Relaxed structures: Y2LuAlO

Hydrostatic pressure was applied to Y2LuAlO. The atoms and the lattice relaxed at each pressure.

Y2LuAlO (P4/mmm), relaxed in optB86b-vdW (VASP):
{"group": "P4/mmm", "cell": {"a": 4.721, "c": 4.546}, "sites": [["Al", "1a", 0, 0, 0], ["Lu", "1c", 0.5, 0.5, 0], ["O", "1d", 0.5, 0.5, 0.5], ["Y", "2e", 0, 0.5, 0.5]]}

Y2LuAlO (P4/mmm), relaxed in MS0 (VASP):
{"group": "P4/mmm", "cell": {"a": 4.759, "c": 4.545}, "sites": [["Al", "1a", 0, 0, 0], ["Lu", "1c", 0.5, 0.5, 0], ["O", "1d", 0.5, 0.5, 0.5], ["Y", "2e", 0, 0.5, 0.5]]}

Y2LuAlO (P4/mmm), relaxed in HSE06 (our DFT code):
{"group": "P4/mmm", "cell": {"a": 4.76, "c": 4.543}, "sites": [["Al", "1a", 0, 0, 0], ["Lu", "1c", 0.5, 0.5, 0], ["O", "1d", 0.5, 0.5, 0.5], ["Y", "2e", 0, 0.5, 0.5]]}

Y2LuAlO (P4/mmm), relaxed in vdW-DF2 (SIESTA):
{"group": "P4/mmm", "cell": {"a": 4.859, "c": 4.66}, "sites": [["Al", "1a", 0, 0, 0], ["Lu", "1c", 0.5, 0.5, 0], ["O", "1d", 0.5, 0.5, 0.5], ["Y", "2e", 0, 0.5, 0.5]]}

Y2LuAlO (P4/mmm), at 5 GPa, relaxed in r2SCAN (our DFT code):
{"group": "P4/mmm", "cell": {"a": 4.661, "c": 4.483}, "sites": [["Al", "1a", 0, 0, 0], ["Lu", "1c", 0.5, 0.5, 0], ["O", "1d", 0.5, 0.5, 0.5], ["Y", "2e", 0, 0.5, 0.5]]}

Y2LuAlO (P4/mmm), at 5 GPa, relaxed in PBEsol (our DFT code):
{"group": "P4/mmm", "cell": {"a": 4.61, "c": 4.461}, "sites": [["Al", "1a", 0, 0, 0], ["Lu", "1c", 0.5, 0.5, 0], ["O", "1d", 0.5, 0.5, 0.5], ["Y", "2e", 0, 0.5, 0.5]]}

Y2LuAlO (P4/mmm), at 5 GPa, relaxed in optB86b-vdW (VASP):
{"group": "P4/mmm", "cell": {"a": 4.634, "c": 4.485}, "sites": [["Al", "1a", 0, 0, 0], ["Lu", "1c", 0.5, 0.5, 0], ["O", "1d", 0.5, 0.5, 0.5], ["Y", "2e", 0, 0.5, 0.5]]}

Y2LuAlO (P4/mmm), at 5 GPa, relaxed in MS0 (VASP):
{"group": "P4/mmm", "cell": {"a": 4.672, "c": 4.485}, "sites": [["Al", "1a", 0, 0, 0], ["Lu", "1c", 0.5, 0.5, 0], ["O", "1d", 0.5, 0.5, 0.5], ["Y", "2e", 0, 0.5, 0.5]]}

Y2LuAlO (P4/mmm), at 5 GPa, relaxed in HSE06 (our DFT code):
{"group": "P4/mmm", "cell": {"a": 4.662, "c": 4.493}, "sites": [["Al", "1a", 0, 0, 0], ["Lu", "1c", 0.5, 0.5, 0], ["O", "1d", 0.5, 0.5, 0.5], ["Y", "2e", 0, 0.5, 0.5]]}

Y2LuAlO (P4/mmm), at 5 GPa, relaxed in vdW-DF2 (SIESTA):
{"group": "P4/mmm", "cell": {"a": 4.751, "c": 4.589}, "sites": [["Al", "1a", 0, 0, 0], ["Lu", "1c", 0.5, 0.5, 0], ["O", "1d", 0.5, 0.5, 0.5], ["Y", "2e", 0, 0.5, 0.5]]}

Y2LuAlO (P4/mmm), at 10 GPa, relaxed in r2SCAN (our DFT code):
{"group": "P4/mmm", "cell": {"a": 4.59, "c": 4.432}, "sites": [["Al", "1a", 0, 0, 0], ["Lu", "1c", 0.5, 0.5, 0], ["O", "1d", 0.5, 0.5, 0.5], ["Y", "2e", 0, 0.5, 0.5]]}

Y2LuAlO (P4/mmm), at 10 GPa, relaxed in PBEsol (our DFT code):
{"group": "P4/mmm", "cell": {"a": 4.543, "c": 4.41}, "sites": [["Al", "1a", 0, 0, 0], ["Lu", "1c", 0.5, 0.5, 0], ["O", "1d", 0.5, 0.5, 0.5], ["Y", "2e", 0, 0.5, 0.5]]}

Y2LuAlO (P4/mmm), at 10 GPa, relaxed in optB86b-vdW (VASP):
{"group": "P4/mmm", "cell": {"a": 4.564, "c": 4.433}, "sites": [["Al", "1a", 0, 0, 0], ["Lu", "1c", 0.5, 0.5, 0], ["O", "1d", 0.5, 0.5, 0.5], ["Y", "2e", 0, 0.5, 0.5]]}

Y2LuAlO (P4/mmm), at 10 GPa, relaxed in MS0 (VASP):
{"group": "P4/mmm", "cell": {"a": 4.588, "c": 4.447}, "sites": [["Al", "1a", 0, 0, 0], ["Lu", "1c", 0.5, 0.5, 0], ["O", "1d", 0.5, 0.5, 0.5], ["Y", "2e", 0, 0.5, 0.5]]}

Y2LuAlO (P4/mmm), at 10 GPa, relaxed in HSE06 (our DFT code):
{"group": "P4/mmm", "cell": {"a": 4.583, "c": 4.45}, "sites": [["Al", "1a", 0, 0, 0], ["Lu", "1c", 0.5, 0.5, 0], ["O", "1d", 0.5, 0.5, 0.5], ["Y", "2e", 0, 0.5, 0.5]]}

Y2LuAlO (P4/mmm), at 10 GPa, relaxed in vdW-DF2 (SIESTA):
{"group": "P4/mmm", "cell": {"a": 4.667, "c": 4.53}, "sites": [["Al", "1a", 0, 0, 0], ["Lu", "1c", 0.5, 0.5, 0], ["O", "1d", 0.5, 0.5, 0.5], ["Y", "2e", 0, 0.5, 0.5]]}

Y2LuAlO (P4/mmm), at 15 GPa, relaxed in r2SCAN (our DFT code):
{"group": "P4/mmm", "cell": {"a": 4.531, "c": 4.388}, "sites": [["Al", "1a", 0, 0, 0], ["Lu", "1c", 0.5, 0.5, 0], ["O", "1d", 0.5, 0.5, 0.5], ["Y", "2e", 0, 0.5, 0.5]]}

Y2LuAlO (P4/mmm), at 15 GPa, relaxed in PBEsol (our DFT code):
{"group": "P4/mmm", "cell": {"a": 4.487, "c": 4.364}, "sites": [["Al", "1a", 0, 0, 0], ["Lu", "1c", 0.5, 0.5, 0], ["O", "1d", 0.5, 0.5, 0.5], ["Y", "2e", 0, 0.5, 0.5]]}

Y2LuAlO (P4/mmm), at 15 GPa, relaxed in optB86b-vdW (VASP):
{"group": "P4/mmm", "cell": {"a": 4.506, "c": 4.387}, "sites": [["Al", "1a", 0, 0, 0], ["Lu", "1c", 0.5, 0.5, 0], ["O", "1d", 0.5, 0.5, 0.5], ["Y", "2e", 0, 0.5, 0.5]]}

Y2LuAlO (P4/mmm), at 15 GPa, relaxed in MS0 (VASP):
{"group": "P4/mmm", "cell": {"a": 4.536, "c": 4.382}, "sites": [["Al", "1a", 0, 0, 0], ["Lu", "1c", 0.5, 0.5, 0], ["O", "1d", 0.5, 0.5, 0.5], ["Y", "2e", 0, 0.5, 0.5]]}

Y2LuAlO (P4/mmm), at 15 GPa, relaxed in HSE06 (our DFT code):
{"group": "P4/mmm", "cell": {"a": 4.523, "c": 4.405}, "sites": [["Al", "1a", 0, 0, 0], ["Lu", "1c", 0.5, 0.5, 0], ["O", "1d", 0.5, 0.5, 0.5], ["Y", "2e", 0, 0.5, 0.5]]}

Y2LuAlO (P4/mmm), at 15 GPa, relaxed in vdW-DF2 (SIESTA):
{"group": "P4/mmm", "cell": {"a": 4.602, "c": 4.477}, "sites": [["Al", "1a", 0, 0, 0], ["Lu", "1c", 0.5, 0.5, 0], ["O", "1d", 0.5, 0.5, 0.5], ["Y", "2e", 0, 0.5, 0.5]]}
